Relaxed structures: C2/m ZnV2O6(001) on R-3m BaGeF6(01-12)

4 cells of ZnV2O6(001) on 2 of BaGeF6(01-12), with [010] along [2-1-10]; the film is strained by +4.5% and +4.0% in the plane and −4.4% along its normal. The learned potential PET-MAD placed the film on the substrate, for up to three pairs of terminations. DFT then relaxed up to 6 Å on each side of the interface, with the rest of the substrate held and the rest of the film rigid, and the same atoms of each slab alone.

The interface (12 Ba, 72 F, 12 Ge, 96 O, 32 V and 16 Zn atoms), relaxed in r2SCAN+rVV10:
240
Lattice="0 7.2708 0 -9.6243 0 0 0 0 56" pbc="T T F"
F -6.638 7.266 6.833
F -1.825 7.266 6.833
F -9.541 1.364 7.879
F -4.729 1.364 7.879
F -9.545 5.893 7.88
F -4.733 5.893 7.88
Ge -5.806 7.266 8.359
Ge -0.993 7.266 8.359
Ba -8.167 3.631 8.598
Ba -3.355 3.631 8.598
F -6.974 1.253 9.065
F -2.162 1.253 9.065
F -6.974 6.013 9.073
F -2.162 6.013 9.073
F -5.825 3.633 9.908
F -1.013 3.633 9.908
F -5.059 7.268 10.03
F -0.247 7.268 10.03
F -8.778 2.394 10.996
F -3.966 2.394 10.996
F -8.779 4.873 10.992
F -3.967 4.873 10.992
Ba -7.524 0 11.498
Ba -2.712 0 11.498
Ge -5.125 3.634 11.593
Ge -0.312 3.634 11.593
F -6.286 2.392 12.147
F -1.474 2.392 12.147
F -6.286 4.878 12.145
F -1.474 4.878 12.145
F -5.184 0 13.012
F -0.372 0 13.012
F -9.206 3.635 13.232
F -4.393 3.635 13.232
F -8.101 1.254 14.074
F -3.289 1.254 14.074
F -8.101 6.017 14.074
F -3.289 6.017 14.074
Ge -9.26 0 14.661
Ge -4.448 0 14.661
Ba -6.854 3.635 14.661
Ba -2.042 3.635 14.661
F -5.607 1.254 15.248
F -0.795 1.254 15.248
F -5.607 6.017 15.248
F -0.795 6.017 15.248
F -9.315 3.635 16.091
F -4.503 3.635 16.091
F -8.525 0 16.31
F -3.713 0 16.31
F -7.421 2.381 17.152
F -2.608 2.381 17.152
F -7.421 4.889 17.152
F -2.608 4.889 17.152
Ba -6.174 0 17.74
Ba -1.361 0 17.74
Ge -8.58 3.635 17.74
Ge -3.768 3.635 17.74
F -4.926 2.381 18.327
F -0.114 2.381 18.327
F -4.926 4.889 18.327
F -0.114 4.889 18.327
F -8.634 0 19.169
F -3.822 0 19.169
F -7.844 3.635 19.389
F -3.032 3.635 19.389
F -1.942 1.248 20.249
F -6.753 1.25 20.255
F -6.744 6.035 20.258
F -1.944 6.024 20.254
Ge -7.914 0.003 20.83
Ge -3.101 0.003 20.829
Ba -5.486 3.637 20.809
Ba -0.675 3.637 20.808
F -9.074 1.244 21.414
F -4.261 1.246 21.396
F -9.059 6.019 21.403
F -4.252 6.027 21.417
F -3.131 3.631 22.203
F -7.944 3.653 22.198
F -2.383 0 22.498
F -7.194 7.268 22.498
F -6.023 2.424 23.297
F -1.214 2.402 23.271
F -6.038 4.878 23.269
F -1.238 4.869 23.283
Ge -2.415 3.611 23.846
Ge -7.231 3.662 23.843
Ba -4.848 0.005 23.938
Ba -0.037 0 23.939
F -8.247 2.353 24.433
F -3.448 4.912 24.42
F -3.441 2.309 24.458
F -8.257 4.962 24.456
F -6.353 3.619 25.524
F -1.538 3.655 25.531
O -0.734 1.383 26.001
O -5.541 5.903 26.006
O -6.405 1.064 26.383
O -1.597 6.218 26.384
V -6.601 2.634 27.094
V -1.788 4.648 27.097
V -1.46 0.572 27.211
V -6.271 6.711 27.212
O -2.992 1.199 27.519
O -7.803 6.084 27.52
O -8.105 2.756 27.733
O -3.293 4.526 27.734
O -5.477 2.744 28.275
O -0.661 4.541 28.273
O -0.379 0.505 28.551
O -5.19 6.782 28.552
Zn -4.133 1.316 29.091
Zn -8.943 5.972 29.091
Zn -8.983 2.005 29.29
Zn -4.169 5.282 29.29
O -7.439 0.86 29.805
O -2.716 2.632 29.838
O -7.529 4.645 29.835
O -2.624 6.421 29.805
O -4.991 0.992 30.842
O -0.222 2.722 30.809
O -5.035 4.571 30.809
O -0.176 6.304 30.841
V -1.889 2.734 31.238
V -6.703 4.547 31.237
V -6.64 0.898 31.259
V -1.826 6.384 31.259
O -2.094 0.902 31.736
O -6.969 2.73 31.67
O -2.156 4.551 31.67
O -6.909 6.378 31.736
O -8.314 0.922 32.502
O -3.502 2.74 32.502
O -8.314 4.558 32.502
O -3.502 6.375 32.502
V -3.789 0.889 32.943
V -8.601 2.707 32.943
V -3.789 4.524 32.943
V -8.601 6.342 32.943
O -5.454 0.859 33.364
O -0.642 2.677 33.364
O -5.454 4.495 33.364
O -0.642 6.312 33.364
O -2.967 0.969 34.383
O -7.779 2.786 34.383
O -2.967 4.604 34.383
O -7.779 6.422 34.383
Zn -6.532 0.962 34.974
Zn -1.72 2.78 34.974
Zn -6.532 4.597 34.974
Zn -1.72 6.415 34.974
O -0.445 0.843 35.572
O -5.257 2.661 35.572
O -0.445 4.479 35.572
O -5.257 6.296 35.572
O -7.589 0.97 36.601
O -2.777 2.788 36.601
O -7.589 4.605 36.601
O -2.777 6.423 36.601
V -9.258 0.933 37.013
V -4.446 2.751 37.013
V -9.258 4.569 37.013
V -4.446 6.386 37.013
O -4.734 0.903 37.455
O -9.546 2.72 37.455
O -4.734 4.538 37.455
O -9.546 6.356 37.455
O -1.331 0.922 38.235
O -6.143 2.74 38.235
O -1.331 4.558 38.235
O -6.143 6.375 38.235
V -6.431 0.889 38.675
V -1.619 2.707 38.675
V -6.431 4.524 38.675
V -1.619 6.342 38.675
O -8.096 0.859 39.096
O -3.284 2.677 39.096
O -8.096 4.495 39.096
O -3.284 6.312 39.096
O -5.608 0.969 40.115
O -0.796 2.786 40.115
O -5.608 4.604 40.115
O -0.796 6.422 40.115
Zn -9.174 0.962 40.706
Zn -4.362 2.78 40.706
Zn -9.174 4.597 40.706
Zn -4.362 6.415 40.706
O -3.086 0.843 41.305
O -7.898 2.661 41.305
O -3.086 4.479 41.305
O -7.898 6.296 41.305
O -0.606 0.97 42.334
O -5.419 2.788 42.334
O -0.606 4.605 42.334
O -5.419 6.423 42.334
V -2.276 0.933 42.745
V -7.088 2.751 42.745
V -2.276 4.569 42.745
V -7.088 6.386 42.745
O -7.376 0.903 43.187
O -2.564 2.72 43.187
O -7.376 4.538 43.187
O -2.564 6.356 43.187
O -3.973 0.922 43.967
O -8.785 2.74 43.967
O -3.973 4.558 43.967
O -8.785 6.375 43.967
V -9.048 0.928 44.426
V -4.236 2.746 44.426
V -9.048 4.564 44.426
V -4.236 6.382 44.426
O -1.087 0.918 44.86
O -5.899 2.736 44.86
O -1.087 4.554 44.86
O -5.899 6.372 44.86
O -8.21 0.914 45.835
O -3.398 2.732 45.835
O -8.21 4.55 45.835
O -3.398 6.367 45.835
Zn -2.091 1.021 46.492
Zn -6.903 2.839 46.492
Zn -2.091 4.657 46.492
Zn -6.903 6.474 46.492
O -5.838 0.94 47.229
O -1.026 2.758 47.229
O -5.838 4.575 47.229
O -1.026 6.393 47.229
O -3.279 0.935 48.006
O -8.091 2.753 48.006
O -3.279 4.571 48.006
O -8.091 6.388 48.006
V -4.827 0.978 48.549
V -0.014 2.796 48.549
V -4.827 4.614 48.549
V -0.014 6.431 48.549
O -0.207 0.883 49.13
O -5.019 2.7 49.13
O -0.207 4.518 49.13
O -5.019 6.336 49.13

The strained slab of C2/m ZnV2O6(001) alone (96 O, 32 V and 16 Zn atoms), relaxed in r2SCAN+rVV10:
144
Lattice="0 7.2708 0 -9.6243 0 0 0 0 35.84" pbc="T T F"
O -6.127 1.014 6.609
O -1.314 2.832 6.61
O -6.128 4.649 6.608
O -1.314 6.468 6.611
V -1.504 0.866 7.209
V -6.318 2.683 7.207
V -1.504 4.501 7.208
V -6.318 6.318 7.207
O -3.06 0.913 7.753
O -7.873 2.73 7.75
O -3.06 4.548 7.752
O -7.873 6.365 7.751
O -0.503 0.94 8.525
O -5.317 2.758 8.523
O -0.504 4.574 8.525
O -5.317 6.391 8.523
Zn -4.075 1.402 9.304
Zn -8.888 3.215 9.303
Zn -4.075 5.035 9.303
Zn -8.887 6.851 9.303
O -7.477 0.901 9.945
O -2.664 2.72 9.946
O -7.478 4.535 9.945
O -2.664 6.353 9.946
O -4.98 0.937 10.926
O -0.167 2.754 10.928
O -4.98 4.572 10.927
O -0.167 6.39 10.927
V -6.64 0.896 11.357
V -1.827 2.714 11.358
V -6.64 4.531 11.357
V -1.827 6.349 11.358
O -2.091 0.914 11.817
O -6.903 2.732 11.817
O -2.09 4.549 11.818
O -6.903 6.367 11.816
O -8.276 0.922 12.618
O -3.464 2.74 12.618
O -8.276 4.557 12.618
O -3.464 6.375 12.618
V -3.752 0.889 13.059
V -8.564 2.706 13.059
V -3.752 4.524 13.059
V -8.564 6.342 13.059
O -5.417 0.859 13.48
O -0.605 2.677 13.48
O -5.417 4.494 13.48
O -0.605 6.312 13.48
O -2.929 0.968 14.499
O -7.741 2.786 14.499
O -2.929 4.604 14.499
O -7.741 6.421 14.499
Zn -6.495 0.962 15.09
Zn -1.683 2.779 15.09
Zn -6.495 4.597 15.09
Zn -1.683 6.415 15.09
O -0.407 0.843 15.688
O -5.219 2.661 15.688
O -0.407 4.478 15.688
O -5.219 6.296 15.688
O -7.552 0.969 16.718
O -2.739 2.787 16.718
O -7.552 4.605 16.718
O -2.739 6.423 16.718
V -9.221 0.933 17.129
V -4.409 2.751 17.129
V -9.221 4.568 17.129
V -4.409 6.386 17.129
O -4.697 0.902 17.571
O -9.509 2.72 17.571
O -4.697 4.538 17.571
O -9.509 6.355 17.571
O -1.294 0.922 18.351
O -6.106 2.74 18.351
O -1.294 4.557 18.351
O -6.106 6.375 18.351
V -6.393 0.889 18.791
V -1.581 2.706 18.791
V -6.393 4.524 18.791
V -1.581 6.342 18.791
O -8.059 0.859 19.212
O -3.246 2.677 19.212
O -8.059 4.494 19.212
O -3.246 6.312 19.212
O -5.571 0.968 20.231
O -0.759 2.786 20.231
O -5.571 4.604 20.231
O -0.759 6.421 20.231
Zn -9.137 0.962 20.822
Zn -4.325 2.779 20.822
Zn -9.137 4.597 20.822
Zn -4.325 6.415 20.822
O -3.049 0.843 21.421
O -7.861 2.661 21.421
O -3.049 4.478 21.421
O -7.861 6.296 21.421
O -0.569 0.969 22.45
O -5.381 2.787 22.45
O -0.569 4.605 22.45
O -5.381 6.423 22.45
V -2.238 0.933 22.861
V -7.05 2.751 22.861
V -2.238 4.568 22.861
V -7.05 6.386 22.861
O -7.339 0.902 23.303
O -2.526 2.72 23.303
O -7.339 4.538 23.303
O -2.526 6.355 23.303
O -3.935 0.922 24.083
O -8.748 2.74 24.083
O -3.935 4.557 24.083
O -8.748 6.375 24.083
V -9.011 0.928 24.542
V -4.199 2.746 24.542
V -9.011 4.564 24.542
V -4.199 6.381 24.542
O -1.049 0.918 24.977
O -5.861 2.736 24.977
O -1.049 4.553 24.977
O -5.861 6.371 24.977
O -8.173 0.914 25.951
O -3.361 2.732 25.951
O -8.173 4.549 25.951
O -3.361 6.367 25.951
Zn -2.053 1.021 26.608
Zn -6.865 2.838 26.608
Zn -2.053 4.656 26.608
Zn -6.865 6.474 26.608
O -5.8 0.94 27.346
O -0.988 2.757 27.346
O -5.8 4.575 27.346
O -0.988 6.393 27.346
O -3.241 0.935 28.122
O -8.053 2.753 28.122
O -3.241 4.57 28.122
O -8.053 6.388 28.122
V -4.789 0.978 28.665
V -9.601 2.795 28.665
V -4.789 4.613 28.665
V -9.601 6.431 28.665
O -0.17 0.882 29.246
O -4.982 2.7 29.246
O -0.17 4.518 29.246
O -4.982 6.335 29.246
